Relaxed structures from a DFT study of these cases:
- MoO2Cl2 adsorbed on a full inhibitor layer of (dimethylamino)trimethylsilane (bound by SiMe3(NMe2) + H* → SiC3H9* + C2H7N; 2.8 per nm²), less one molecule per cell, on amorphous SiO2 with 4.1 OH per nm²
- the reaction O-H* + MoO2Cl2 → O-MoO2Cl* + HCl at a full inhibitor layer of (dimethylamino)trimethylsilane (bound by SiMe3(NMe2) + H* → SiC3H9* + C2H7N; 2.8 per nm²), less one molecule per cell, on amorphous SiO2 with 4.1 OH per nm²
- the reaction O-[C3H9Si]* + MoO2Cl2 → O-MoO2Cl* + [C3H9Si]Cl at a full inhibitor layer of (dimethylamino)trimethylsilane (bound by SiMe3(NMe2) + H* → SiC3H9* + C2H7N; 2.8 per nm²), less one molecule per cell, on amorphous SiO2 with 4.1 OH per nm²
- the reaction O-[C3H9Si]* + MoO2Cl2 → O-MoOCl2(O[C3H9Si])* at a full inhibitor layer of (dimethylamino)trimethylsilane (bound by SiMe3(NMe2) + H* → SiC3H9* + C2H7N; 2.8 per nm²) on amorphous SiO2 with 4.1 OH per nm²
- the reaction O-H* + MoO2Cl2 → O-MoO2Cl* + HCl at a full inhibitor layer of (dimethylamino)trimethylsilane (bound by SiMe3(NMe2) + H* → SiC3H9* + C2H7N; 2.8 per nm²) on amorphous SiO2 with 4.1 OH per nm²
- MoO2Cl2 adsorbed on a full inhibitor layer of (dimethylamino)trimethylsilane (bound by SiMe3(NMe2) + H* → SiC3H9* + C2H7N; 2.8 per nm²) on amorphous SiO2 with 4.1 OH per nm²

They can include metastable forms and reference structures, such as a clean host or a free molecule. Learned potentials proposed many of the starting structures, and made any amorphous part.

A slab (C12Cl2H44MoO62Si33), relaxed in r2SCAN+rVV10 with the first 34 atoms held:
154
Lattice="12.0481 0 0 -0.1842 12.0409 0 0 0 27.5" pbc="T T F"
H 6.495 8.504 6
H 1.397 2.37 6.221
H 5.891 4.253 6.189
H 11.44 11.547 6.235
O 0.269 11.591 6.618
O 0.771 2.226 6.933
O 8.161 3.645 7.092
H 10.633 4.226 7.212
Si 6.606 3.958 7.436
Si 6.571 8.685 7.449
Si 0.771 0.764 7.654
O 7.192 10.182 7.743
H 2.94 4.14 7.884
Si 9.444 3.98 8.027
O 5.941 2.668 8.148
O 7.549 7.546 8.092
O 5.076 8.57 8.086
O 2.237 0.405 8.21
O 6.488 5.182 8.481
O 9.145 0.083 8.704
O 11.695 0.874 8.784
O 9.067 5.368 8.81
O 3.884 10.753 8.875
O 9.703 2.679 8.951
Si 7.654 6.183 8.968
Si 7.948 10.878 9
Si 3.326 0.06 9.347
Si 10.2 1.178 9.301
Si 4.285 9.267 9.312
O 8.806 9.659 9.647
O 2.968 8.441 9.835
O 6.863 11.426 10.101
O 5.329 9.28 10.562
O 2.308 11.819 10.685
Si 3.007 4.298 9.329
O 3.024 5.894 9.454
O 4.472 1.161 9.663
Si 5.357 2.517 9.658
O 4.371 3.741 9.991
O 1.792 3.604 10.15
O 7.295 6.458 10.514
Si 2.855 7.018 10.571
O 6.544 2.643 10.761
O 10.334 1.098 10.91
Si 9.208 9.49 11.215
O 1.413 6.77 11.273
O 10.679 10.046 11.514
O 11.746 3.251 11.584
O 4.143 7.029 11.575
Si 1.314 3.313 11.675
O 9.018 7.97 11.704
Si 7.106 11.48 11.718
O 9.046 3.178 11.77
Si 10.452 2.357 11.941
Si 7.685 7.079 11.94
Si 4.98 8.394 11.912
Si 7.597 2.465 11.975
Si 1.998 0.293 12.127
O 7.892 0.881 12.077
O 8.191 10.369 12.098
O 1.994 1.926 12.211
O 0.307 11.855 12.38
O 6.42 7.961 12.524
O 1.735 4.57 12.643
Si 1.187 6.108 12.746
Si 11.386 10.654 12.836
O 5.897 11.226 12.769
O 4.006 9.241 12.876
O 8.003 5.952 13.036
O 2.747 11.601 13.234
O 7.052 2.877 13.446
O 11.732 6.082 13.354
O 0.214 9.406 13.38
O 10.684 1.853 13.45
O 1.941 7.203 13.696
Si 3.356 10.271 13.941
O 10.333 11.313 13.903
Si 1.136 8.48 14.347
Si 5.906 11.333 14.412
Si 10.186 0.762 14.536
Si 8.338 6.155 14.622
H 4.126 3.145 14.749
H 4.897 4.737 14.737
O 9.724 6.993 14.748
H 6.665 7.615 14.731
O 6.059 0.854 14.804
O 8.633 1.146 14.834
Si 7.232 1.957 14.787
H 1.789 1.005 14.884
Si 11.257 6.516 14.871
O 2.285 9.485 14.864
O 4.506 10.743 14.953
O 7.097 10.53 15.126
O 7.113 6.983 15.303
C 4.413 3.994 15.376
O 8.633 4.794 15.399
O 0.1 7.801 15.383
H 1.364 2.52 15.671
H 7.947 4.185 15.727
H 3.494 4.44 15.766
C 1.628 1.474 15.855
O 11.498 5.315 15.899
O 10.925 0.892 15.951
O 6.971 2.899 16.08
H -0.043 10.28 16.05
H 9.828 10.062 16.229
H 2.582 1.448 16.384
H 9.108 8.476 16.445
Si 7.453 10.282 16.748
Si 0.279 0.605 16.792
Si 5.537 3.482 16.766
C 9.116 9.493 16.828
C 0.366 10.81 16.909
H 1.431 10.579 16.96
H 6.094 8.219 17.098
H 4.616 1.226 17.265
H 6.474 5.727 17.252
H 5.132 9.695 17.292
H 8.532 0.484 17.38
H 10.261 2.983 17.373
H 6.774 0.441 17.549
C 6.101 9.234 17.495
H 1.546 3.852 17.57
Si 11.466 5.161 17.555
O 2.705 8.147 17.644
C 7.502 11.9 17.673
C 4.784 2.149 17.824
C 6.023 4.92 17.832
H 1.818 5.585 17.759
H -0.122 10.399 17.797
H 9.21 4.306 17.865
H 9.483 9.474 17.857
C 10.201 3.872 18.003
H 11.58 7.608 18.007
C 1.17 4.754 18.057
H 9.921 7.005 18.112
H 3.819 2.491 18.21
H 5.132 5.324 18.321
C 10.963 6.771 18.341
C 0.127 1.22 18.54
H 0.193 2.299 18.649
H 6.722 4.616 18.615
H 6.244 9.179 18.579
H 5.42 1.919 18.682
H 7.603 11.68 18.74
H 11.232 0.888 18.984
H 10.293 3.563 19.047
H 0.938 0.771 19.123
H 1.265 4.622 19.138
Mo 2.84 8.734 19.208
Cl 3.339 10.935 19.232
H 11.054 6.704 19.429
O 1.335 8.54 19.92
Cl 4.312 7.489 20.37

A slab (C12Cl2H44MoO62Si33), relaxed in r2SCAN+rVV10 with the first 34 atoms held:
154
Lattice="12.0481 0 0 -0.1842 12.0409 0 0 0 27.5" pbc="T T F"
H 6.495 8.504 6
H 1.397 2.37 6.221
H 5.891 4.253 6.189
H 11.44 11.547 6.235
O 0.269 11.591 6.618
O 0.771 2.226 6.933
O 8.161 3.645 7.092
H 10.633 4.226 7.212
Si 6.606 3.958 7.436
Si 6.571 8.685 7.449
Si 0.771 0.764 7.654
O 7.192 10.182 7.743
H 2.94 4.14 7.884
Si 9.444 3.98 8.027
O 5.941 2.668 8.148
O 7.549 7.546 8.092
O 5.076 8.57 8.086
O 2.237 0.405 8.21
O 6.488 5.182 8.481
O 9.145 0.083 8.704
O 11.695 0.874 8.784
O 9.067 5.368 8.81
O 3.884 10.753 8.875
O 9.703 2.679 8.951
Si 7.654 6.183 8.968
Si 7.948 10.878 9
Si 3.326 0.06 9.347
Si 10.2 1.178 9.301
Si 4.285 9.267 9.312
O 8.806 9.659 9.647
O 2.968 8.441 9.835
O 6.863 11.426 10.101
O 5.329 9.28 10.562
O 2.308 11.819 10.685
Si 3.008 4.298 9.328
O 3.027 5.894 9.453
O 4.472 1.161 9.662
Si 5.357 2.516 9.658
O 4.371 3.74 9.991
O 1.792 3.605 10.149
O 7.293 6.459 10.512
Si 2.857 7.017 10.57
O 6.545 2.642 10.761
O 10.334 1.099 10.91
Si 9.207 9.492 11.216
O 1.413 6.768 11.269
O 10.677 10.047 11.518
O 11.746 3.253 11.583
O 4.143 7.03 11.575
Si 1.314 3.313 11.674
O 9.02 7.971 11.701
Si 7.105 11.482 11.719
O 9.045 3.179 11.768
Si 10.451 2.359 11.939
Si 7.688 7.079 11.937
Si 4.982 8.393 11.912
Si 7.597 2.466 11.976
Si 1.996 0.292 12.127
O 7.895 0.881 12.076
O 8.187 10.368 12.097
O 1.992 1.925 12.209
O 0.304 11.856 12.379
O 6.422 7.956 12.524
O 1.736 4.569 12.641
Si 1.189 6.108 12.743
Si 11.384 10.656 12.84
O 5.895 11.234 12.771
O 4.012 9.241 12.88
O 8.018 5.948 13.025
O 2.742 11.598 13.233
O 10.68 1.856 13.45
O 7.051 2.877 13.447
O 11.735 6.081 13.352
O 0.212 9.409 13.388
O 1.941 7.204 13.692
Si 3.356 10.271 13.941
O 10.33 11.318 13.905
Si 1.137 8.479 14.348
Si 5.903 11.339 14.415
Si 10.184 0.767 14.537
Si 8.355 6.138 14.61
O 9.731 6.992 14.75
H 6.657 7.57 14.736
O 6.058 0.86 14.811
O 8.632 1.149 14.84
Si 7.231 1.962 14.791
H 4.142 3.307 14.785
H 4.975 4.868 14.783
H 1.822 1.015 14.897
Si 11.264 6.511 14.87
O 2.289 9.48 14.867
O 4.5 10.752 14.954
O 7.088 10.528 15.126
O 7.121 6.941 15.3
C 4.472 4.135 15.419
O 8.67 4.77 15.367
O 0.108 7.793 15.387
H 1.365 2.532 15.664
H 7.985 4.167 15.709
H 3.577 4.612 15.83
O 10.931 0.9 15.948
C 1.637 1.491 15.86
O 11.504 5.304 15.892
H -0.036 10.283 16.047
O 6.983 2.911 16.081
H 9.215 8.609 16.329
H 9.825 10.255 16.344
H 2.58 1.48 16.408
Si 0.286 0.616 16.787
Si 5.586 3.553 16.789
C 9.131 9.57 16.831
Si 7.425 10.263 16.75
H 1.44 10.589 16.949
C 0.375 10.819 16.901
H 6.238 8.104 17.101
H 4.585 1.331 17.236
H 5.131 9.48 17.163
H 10.255 2.951 17.342
H 6.68 5.714 17.331
H 8.352 0.518 17.384
Si 11.431 5.143 17.545
C 6.123 9.128 17.454
H 6.606 0.342 17.592
H 1.536 3.887 17.59
C 7.378 11.871 17.693
C 4.775 2.233 17.819
H 9.182 4.255 17.836
H 1.767 5.618 17.842
O 2.548 8.211 17.801
H -0.116 10.414 17.79
C 6.154 4.937 17.887
H 9.453 9.45 17.869
C 10.179 3.836 17.975
H 9.846 6.979 18.025
H 11.505 7.589 18.01
C 1.127 4.766 18.092
H 3.817 2.598 18.202
C 10.875 6.748 18.31
H 5.291 5.407 18.368
C 0.132 1.218 18.541
H 6.182 9.12 18.545
H 5.395 1.964 18.677
H 0.195 2.296 18.659
H 6.81 4.565 18.678
H 7.519 11.655 18.756
H 11.241 0.879 18.984
H 10.272 3.523 19.017
Cl 3.495 11.098 19.016
H 0.948 0.769 19.118
H 1.194 4.601 19.171
Mo 2.789 8.972 19.276
H 10.903 6.673 19.401
O 3.949 8.083 20.095
Cl 0.884 8.938 20.472

A slab (C12H44O60Si33), relaxed in r2SCAN+rVV10 with the first 34 atoms held:
149
Lattice="12.0481 0 0 -0.1842 12.0409 0 0 0 27.5" pbc="T T F"
H 6.495 8.504 6
H 1.397 2.37 6.221
H 5.891 4.253 6.189
H 11.44 11.547 6.235
O 0.269 11.591 6.618
O 0.771 2.226 6.933
O 8.161 3.645 7.092
H 10.633 4.226 7.212
Si 6.606 3.958 7.436
Si 6.571 8.685 7.449
Si 0.771 0.764 7.654
O 7.192 10.182 7.743
H 2.94 4.14 7.884
Si 9.444 3.98 8.027
O 5.941 2.668 8.148
O 7.549 7.546 8.092
O 5.076 8.57 8.086
O 2.237 0.405 8.21
O 6.488 5.182 8.481
O 9.145 0.083 8.704
O 11.695 0.874 8.784
O 9.067 5.368 8.81
O 3.884 10.753 8.875
O 9.703 2.679 8.951
Si 7.654 6.183 8.968
Si 7.948 10.878 9
Si 3.326 0.06 9.347
Si 10.2 1.178 9.301
Si 4.285 9.267 9.312
O 8.806 9.659 9.647
O 2.968 8.441 9.835
O 6.863 11.426 10.101
O 5.329 9.28 10.562
O 2.308 11.819 10.685
Si 3.008 4.298 9.328
O 3.026 5.895 9.454
O 4.472 1.161 9.663
Si 5.357 2.517 9.658
O 4.371 3.74 9.99
O 1.793 3.606 10.15
O 7.297 6.457 10.515
Si 2.856 7.018 10.57
O 6.546 2.645 10.76
O 10.334 1.098 10.91
Si 9.209 9.491 11.215
O 1.412 6.769 11.27
O 10.68 10.046 11.511
O 11.747 3.251 11.581
O 4.143 7.03 11.576
Si 1.315 3.314 11.674
O 9.019 7.971 11.703
Si 7.107 11.481 11.719
O 9.048 3.178 11.768
Si 10.453 2.357 11.94
Si 7.686 7.081 11.94
Si 4.98 8.395 11.912
Si 7.599 2.468 11.974
Si 1.998 0.294 12.127
O 7.892 0.883 12.075
O 8.194 10.372 12.097
O 1.996 1.927 12.21
O 0.304 11.861 12.374
O 6.421 7.963 12.523
O 1.733 4.57 12.643
Si 1.186 6.109 12.744
Si 11.387 10.659 12.831
O 5.9 11.226 12.772
O 4.006 9.242 12.877
O 8.005 5.957 13.039
O 2.742 11.598 13.235
O 10.687 1.854 13.449
O 7.055 2.882 13.444
O 11.733 6.086 13.357
O 0.222 9.413 13.372
O 1.941 7.204 13.693
Si 3.358 10.272 13.943
O 10.334 11.314 13.901
Si 1.139 8.484 14.338
Si 5.909 11.338 14.415
Si 10.188 0.762 14.534
Si 8.34 6.16 14.624
O 9.726 7 14.748
O 6.059 0.861 14.8
O 8.635 1.148 14.829
Si 7.236 1.961 14.784
H 4.136 3.182 14.767
H 4.91 4.772 14.77
H 6.676 7.629 14.75
H 1.828 0.965 14.907
Si 11.258 6.525 14.872
O 2.289 9.481 14.87
O 4.507 10.747 14.952
O 7.099 10.542 15.137
O 7.115 6.981 15.312
C 4.428 4.022 15.403
O 8.643 4.798 15.398
O 0.105 7.808 15.38
H 1.347 2.501 15.617
H 7.959 4.186 15.723
H 3.513 4.465 15.804
O 10.93 0.891 15.948
C 1.632 1.472 15.853
O 11.504 5.329 15.906
O 6.981 2.903 16.077
H 0.045 10.287 16.052
H 9.819 9.987 16.222
H 2.573 1.494 16.403
H 9.042 8.435 16.484
Si 0.282 0.612 16.796
Si 5.557 3.488 16.781
C 9.09 9.461 16.841
Si 7.45 10.301 16.763
C 0.356 10.82 16.948
H 5.961 8.331 17.039
H 1.404 10.577 17.137
H 4.63 1.23 17.264
H 6.518 5.721 17.289
H 8.623 0.472 17.363
H 10.242 3.005 17.372
H 6.867 0.507 17.539
H 1.554 3.834 17.509
C 6.081 9.298 17.529
H 5.127 9.827 17.483
Si 11.485 5.158 17.559
C 7.569 11.928 17.667
C 4.801 2.149 17.829
H 1.843 5.55 17.801
H 11.809 10.423 17.773
H 9.213 4.345 17.864
C 6.069 4.908 17.861
H 9.464 9.453 17.868
C 10.196 3.894 18.004
C 1.184 4.711 18.043
H 11.675 7.594 18.057
H 3.837 2.492 18.217
H 9.999 7.047 18.15
H 5.194 5.312 18.377
C 11.031 6.771 18.374
C 0.12 1.246 18.538
H 0.177 2.326 18.636
H 6.78 4.581 18.624
H 6.308 9.109 18.582
H 5.435 1.912 18.685
H 7.664 11.717 18.737
H 11.227 0.913 18.982
H 10.281 3.58 19.047
H 0.933 0.812 19.128
H 1.274 4.518 19.115
H 11.115 6.672 19.46

A slab (C12H44O60Si33), relaxed in r2SCAN+rVV10 with the first 34 atoms held:
149
Lattice="12.0481 0 0 -0.1842 12.0409 0 0 0 27.5" pbc="T T F"
H 6.495 8.504 6
H 1.397 2.37 6.221
H 5.891 4.253 6.189
H 11.44 11.547 6.235
O 0.269 11.591 6.618
O 0.771 2.226 6.933
O 8.161 3.645 7.092
H 10.633 4.226 7.212
Si 6.606 3.958 7.436
Si 6.571 8.685 7.449
Si 0.771 0.764 7.654
O 7.192 10.182 7.743
H 2.94 4.14 7.884
Si 9.444 3.98 8.027
O 5.941 2.668 8.148
O 7.549 7.546 8.092
O 5.076 8.57 8.086
O 2.237 0.405 8.21
O 6.488 5.182 8.481
O 9.145 0.083 8.704
O 11.695 0.874 8.784
O 9.067 5.368 8.81
O 3.884 10.753 8.875
O 9.703 2.679 8.951
Si 7.654 6.183 8.968
Si 7.948 10.878 9
Si 3.326 0.06 9.347
Si 10.2 1.178 9.301
Si 4.285 9.267 9.312
O 8.806 9.659 9.647
O 2.968 8.441 9.835
O 6.863 11.426 10.101
O 5.329 9.28 10.562
O 2.308 11.819 10.685
Si 3.014 4.298 9.327
O 3.038 5.894 9.452
O 4.47 1.16 9.66
Si 5.357 2.513 9.656
O 4.374 3.738 9.992
O 1.796 3.606 10.147
O 7.304 6.471 10.511
Si 2.868 7.019 10.566
O 6.543 2.626 10.757
O 10.344 1.099 10.906
Si 9.196 9.481 11.219
O 1.42 6.773 11.26
O 10.666 10.044 11.517
O 11.742 3.275 11.571
O 4.141 7.036 11.583
O 9.041 3.173 11.731
Si 1.31 3.317 11.668
O 9.022 7.965 11.728
Si 7.106 11.483 11.719
Si 10.451 2.369 11.923
Si 4.991 8.395 11.924
Si 7.599 2.461 11.967
Si 7.684 7.071 11.955
Si 1.986 0.293 12.122
O 7.907 0.879 12.082
O 8.18 10.363 12.098
O 1.976 1.926 12.212
O 0.295 11.851 12.37
O 6.425 7.948 12.522
O 1.743 4.573 12.637
Si 1.202 6.112 12.727
Si 11.37 10.66 12.833
O 5.894 11.247 12.77
O 4.014 9.242 12.895
O 8.011 5.895 12.99
O 2.726 11.592 13.225
O 11.741 6.084 13.325
O 10.712 1.848 13.42
O 7.047 2.888 13.43
O 0.193 9.411 13.392
O 1.934 7.213 13.693
Si 3.354 10.28 13.946
O 10.326 11.318 13.912
Si 1.127 8.489 14.34
Si 5.91 11.361 14.412
Si 10.212 0.781 14.523
O 9.302 4.142 14.495
Si 8.598 5.613 14.467
O 6.125 0.878 14.81
Si 7.28 2.014 14.795
H 4.051 2.739 14.777
H 4.639 4.406 14.802
O 9.718 6.748 14.825
O 8.676 1.188 14.861
Si 11.304 6.469 14.858
O 2.27 9.494 14.879
O 4.488 10.807 14.944
H 10.109 4.058 15.017
O 7.068 10.523 15.143
H 1.838 0.328 15.194
C 4.239 3.599 15.424
O 0.086 7.782 15.372
O 7.419 5.688 15.571
H 3.278 3.936 15.82
O 11.638 5.234 15.847
O 11.026 0.958 15.896
H 7.229 4.798 15.91
O 6.949 2.948 16.084
H 11.425 10.062 16.085
C 1.776 0.673 16.227
H 1.997 1.742 16.217
H 9.36 8.9 16.305
H 8.008 7.81 16.615
H 2.567 0.167 16.784
Si 5.43 3.189 16.794
Si 7.273 10.159 16.762
Si 0.099 0.294 16.924
C 8.465 8.755 16.909
H 5.195 8.828 16.961
C 11.686 10.503 17.046
H 4.852 0.802 17.135
H 10.209 3.008 17.332
H 8.927 11.943 17.294
H 0.537 9.998 17.409
H 7.473 0.492 17.526
H 1.472 3.45 17.474
Si 11.621 5.06 17.512
H 5.766 5.574 17.467
C 5.653 9.643 17.528
H 9.248 4.46 17.63
H 4.926 10.453 17.591
C 7.935 11.662 17.648
H 2.01 5.114 17.719
H 10.873 10.268 17.736
C 4.923 1.688 17.767
C 10.179 3.946 17.891
C 1.241 4.384 17.987
C 5.623 4.618 17.972
H 10.466 7.203 17.953
H 8.771 8.668 17.956
H 0.162 7.39 18.127
H 3.939 1.863 18.21
C 11.373 6.716 18.318
H 5.843 9.279 18.542
C 11.915 1.013 18.626
H 5.62 1.483 18.582
H 6.466 4.461 18.65
H 4.72 4.694 18.584
H 0.092 2.075 18.69
H 8.007 11.45 18.72
H 10.891 0.861 18.973
H 10.131 3.698 18.954
H 1.312 4.207 19.063
H 0.532 0.488 19.319
H 11.273 6.595 19.4

A slab (C12Cl2H44MoO62Si33), relaxed in r2SCAN+rVV10 with the first 34 atoms held:
154
Lattice="12.0481 0 0 -0.1842 12.0409 0 0 0 27.5" pbc="T T F"
H 6.495 8.504 6
H 1.397 2.37 6.221
H 5.891 4.253 6.189
H 11.44 11.547 6.235
O 0.269 11.591 6.618
O 0.771 2.226 6.933
O 8.161 3.645 7.092
H 10.633 4.226 7.212
Si 6.606 3.958 7.436
Si 6.571 8.685 7.449
Si 0.771 0.764 7.654
O 7.192 10.182 7.743
H 2.94 4.14 7.884
Si 9.444 3.98 8.027
O 5.941 2.668 8.148
O 7.549 7.546 8.092
O 5.076 8.57 8.086
O 2.237 0.405 8.21
O 6.488 5.182 8.481
O 9.145 0.083 8.704
O 11.695 0.874 8.784
O 9.067 5.368 8.81
O 3.884 10.753 8.875
O 9.703 2.679 8.951
Si 7.654 6.183 8.968
Si 7.948 10.878 9
Si 3.326 0.06 9.347
Si 10.2 1.178 9.301
Si 4.285 9.267 9.312
O 8.806 9.659 9.647
O 2.968 8.441 9.835
O 6.863 11.426 10.101
O 5.329 9.28 10.562
O 2.308 11.819 10.685
Si 3.004 4.298 9.327
O 2.996 5.893 9.46
O 4.468 1.166 9.663
Si 5.355 2.522 9.661
O 4.372 3.75 9.985
O 1.795 3.593 10.148
O 7.305 6.457 10.511
Si 2.852 7.023 10.574
O 6.528 2.655 10.78
O 10.325 1.092 10.907
Si 9.207 9.477 11.214
O 1.413 6.79 11.294
O 11.728 3.272 11.546
O 10.69 10.004 11.5
O 4.142 7.038 11.563
Si 1.296 3.31 11.665
O 9.018 7.961 11.73
Si 7.109 11.477 11.724
O 9.036 3.173 11.762
Si 10.447 2.363 11.92
Si 7.679 7.073 11.942
Si 4.979 8.398 11.919
Si 7.584 2.471 11.994
Si 1.982 0.291 12.121
O 7.875 0.887 12.077
O 8.212 10.38 12.094
O 1.962 1.923 12.217
O 0.289 11.844 12.329
O 6.423 7.948 12.504
O 1.706 4.565 12.643
Si 1.179 6.106 12.75
Si 11.401 10.634 12.805
O 5.923 11.202 12.797
O 3.992 9.248 12.878
O 7.983 5.894 12.997
O 2.697 11.585 13.242
O 11.708 6.085 13.347
O 10.74 1.842 13.411
O 0.243 9.399 13.36
O 7.07 2.889 13.477
O 1.914 7.18 13.738
O 10.37 11.279 13.898
Si 3.352 10.276 13.951
O 4.623 5.984 14.169
Si 1.129 8.481 14.354
Si 5.917 11.362 14.44
Si 10.258 0.745 14.495
Si 8.517 5.659 14.497
O 9.147 4.179 14.673
O 6.124 0.889 14.795
O 8.708 1.094 14.784
Si 7.34 1.962 14.81
Si 11.269 6.482 14.877
O 9.668 6.749 14.868
O 2.284 9.473 14.894
O 4.477 10.831 14.944
H 9.965 4.117 15.184
O 5.617 8.255 15.174
O 7.084 10.591 15.223
H 4.611 4.014 15.334
O 0.04 7.81 15.367
H 2.124 0.317 15.453
O 7.222 5.881 15.492
Mo 5.492 6.609 15.459
H 4.119 2.384 15.677
O 11.071 0.942 15.863
O 11.591 5.261 15.884
H 1.77 1.959 15.957
H 11.582 10.132 16.091
O 7.186 2.761 16.199
C 4.414 3.322 16.155
C 1.808 0.924 16.303
H 9.425 8.968 16.309
H 3.56 3.693 16.721
H 8.102 7.874 16.707
Si 7.383 10.265 16.832
Si 0.152 0.374 16.937
C 8.553 8.835 16.952
C -0.147 10.561 17.041
H 2.587 0.847 17.065
Si 5.885 2.923 17.217
H 4.908 10.064 17.218
H 9.268 11.806 17.222
H 0.82 10.121 17.297
H 10.093 3.102 17.442
Cl 4.262 6.501 17.365
H 5.23 0.548 17.509
H 7.951 0.632 17.467
H 1.354 3.426 17.542
H 9.177 4.595 17.636
Si 11.574 5.116 17.557
C 8.257 11.713 17.615
H 1.95 5.064 17.824
C 5.818 9.886 17.792
H 11.177 10.24 17.793
C 10.085 4.072 17.948
H 6.82 5.092 17.978
H 10.537 7.33 17.959
H 8.897 8.778 17.988
C 1.146 4.363 18.058
H 0.241 7.413 18.146
H 5.812 8.839 18.098
C 5.452 1.385 18.172
C 11.41 6.794 18.335
C 6.429 4.2 18.471
C 11.843 1.059 18.631
H 4.544 1.596 18.747
H 11.935 2.14 18.703
H 5.771 10.488 18.702
H 8.332 11.53 18.692
H 6.223 1.075 18.878
H 10.837 0.782 18.954
H 10.004 3.887 19.022
H 7.232 3.753 19.065
H 1.176 4.172 19.134
H 5.611 4.483 19.136
H 0.503 0.617 19.338
H 11.288 6.69 19.417
H 7.369 5.929 19.73
Cl 7.948 6.907 20.333

A slab (C12ClH43MoO62Si33), relaxed in r2SCAN+rVV10 with the first 34 atoms held:
152
Lattice="12.0481 0 0 -0.1842 12.0409 0 0 0 27.5" pbc="T T F"
H 6.495 8.504 6
H 1.397 2.37 6.221
H 5.891 4.253 6.189
H 11.44 11.547 6.235
O 0.269 11.591 6.618
O 0.771 2.226 6.933
O 8.161 3.645 7.092
H 10.633 4.226 7.212
Si 6.606 3.958 7.436
Si 6.571 8.685 7.449
Si 0.771 0.764 7.654
O 7.192 10.182 7.743
H 2.94 4.14 7.884
Si 9.444 3.98 8.027
O 5.941 2.668 8.148
O 7.549 7.546 8.092
O 5.076 8.57 8.086
O 2.237 0.405 8.21
O 6.488 5.182 8.481
O 9.145 0.083 8.704
O 11.695 0.874 8.784
O 9.067 5.368 8.81
O 3.884 10.753 8.875
O 9.703 2.679 8.951
Si 7.654 6.183 8.968
Si 7.948 10.878 9
Si 3.326 0.06 9.347
Si 10.2 1.178 9.301
Si 4.285 9.267 9.312
O 8.806 9.659 9.647
O 2.968 8.441 9.835
O 6.863 11.426 10.101
O 5.329 9.28 10.562
O 2.308 11.819 10.685
Si 3.005 4.297 9.327
O 2.997 5.893 9.46
O 4.468 1.166 9.664
Si 5.356 2.522 9.662
O 4.372 3.75 9.985
O 1.796 3.593 10.148
O 7.303 6.458 10.51
Si 2.853 7.022 10.573
O 6.528 2.652 10.783
O 10.326 1.092 10.906
Si 9.206 9.476 11.213
O 1.413 6.789 11.291
O 11.727 3.272 11.543
O 10.69 10.002 11.501
O 4.143 7.038 11.563
Si 1.295 3.31 11.665
O 9.018 7.96 11.729
Si 7.11 11.477 11.724
O 9.035 3.172 11.764
Si 10.446 2.363 11.919
Si 7.678 7.074 11.941
Si 4.979 8.397 11.919
Si 7.584 2.468 11.997
Si 1.982 0.29 12.122
O 7.879 0.885 12.078
O 8.212 10.378 12.094
O 1.959 1.922 12.217
O 0.29 11.84 12.331
O 6.423 7.949 12.504
O 1.703 4.565 12.643
Si 1.177 6.106 12.747
Si 11.4 10.631 12.807
O 5.924 11.206 12.799
O 3.993 9.247 12.877
O 7.983 5.895 12.994
O 2.698 11.584 13.241
O 11.705 6.09 13.342
O 10.743 1.843 13.41
O 0.237 9.394 13.367
O 7.07 2.884 13.481
O 1.914 7.178 13.737
O 10.369 11.279 13.898
Si 3.352 10.275 13.951
O 4.621 5.975 14.166
Si 1.128 8.477 14.357
Si 5.919 11.362 14.441
Si 10.263 0.746 14.495
Si 8.515 5.659 14.494
O 9.15 4.18 14.661
O 6.134 0.885 14.808
O 8.716 1.096 14.792
Si 7.345 1.964 14.819
Si 11.266 6.479 14.873
O 9.665 6.751 14.869
O 2.284 9.471 14.894
O 4.478 10.831 14.943
H 9.972 4.119 15.166
O 5.612 8.244 15.178
O 7.084 10.581 15.223
H 4.614 4.012 15.349
O 0.044 7.799 15.372
H 2.141 0.285 15.455
O 7.221 5.877 15.489
Mo 5.487 6.597 15.46
H 4.143 2.382 15.719
O 11.088 0.939 15.858
O 11.582 5.246 15.868
H 1.809 1.923 15.983
H 11.548 10.116 16.079
O 7.2 2.77 16.203
C 4.432 3.33 16.182
C 1.828 0.882 16.312
H 9.405 8.933 16.375
H 3.58 3.701 16.75
H 8.053 7.863 16.73
Si 7.367 10.268 16.835
Si 0.161 0.351 16.931
C 8.511 8.817 16.989
C 11.878 10.539 17.028
H 2.599 0.782 17.08
Si 5.916 2.958 17.242
H 4.888 10.155 17.221
H 9.271 11.786 17.212
H 0.79 10.083 17.28
H 10.177 2.984 17.359
Cl 4.246 6.499 17.36
H 5.265 0.579 17.536
H 7.966 0.633 17.456
H 1.39 3.442 17.52
Si 11.552 5.059 17.534
H 9.176 4.414 17.584
C 8.261 11.708 17.609
H 1.93 5.097 17.811
C 5.79 9.921 17.787
H 11.152 10.23 17.783
C 10.111 3.938 17.888
C 1.149 4.369 18.04
H 10.382 7.191 17.999
H 8.826 8.761 18.036
H 6.848 5.147 18.059
H 0.079 7.394 18.131
H 5.734 8.864 18.057
C 5.489 1.416 18.199
C 11.301 6.713 18.342
C 6.452 4.23 18.495
C 11.866 1.028 18.632
H -0.001 2.096 18.731
H 5.768 10.497 18.715
H 8.338 11.534 18.687
H 4.584 1.624 18.779
H 10.834 0.829 18.931
H 6.265 1.108 18.901
H 10.035 3.718 18.956
H 7.244 3.788 19.106
H 1.183 4.173 19.115
H 5.628 4.497 19.16
H 0.473 0.512 19.34
H 11.227 6.592 19.427
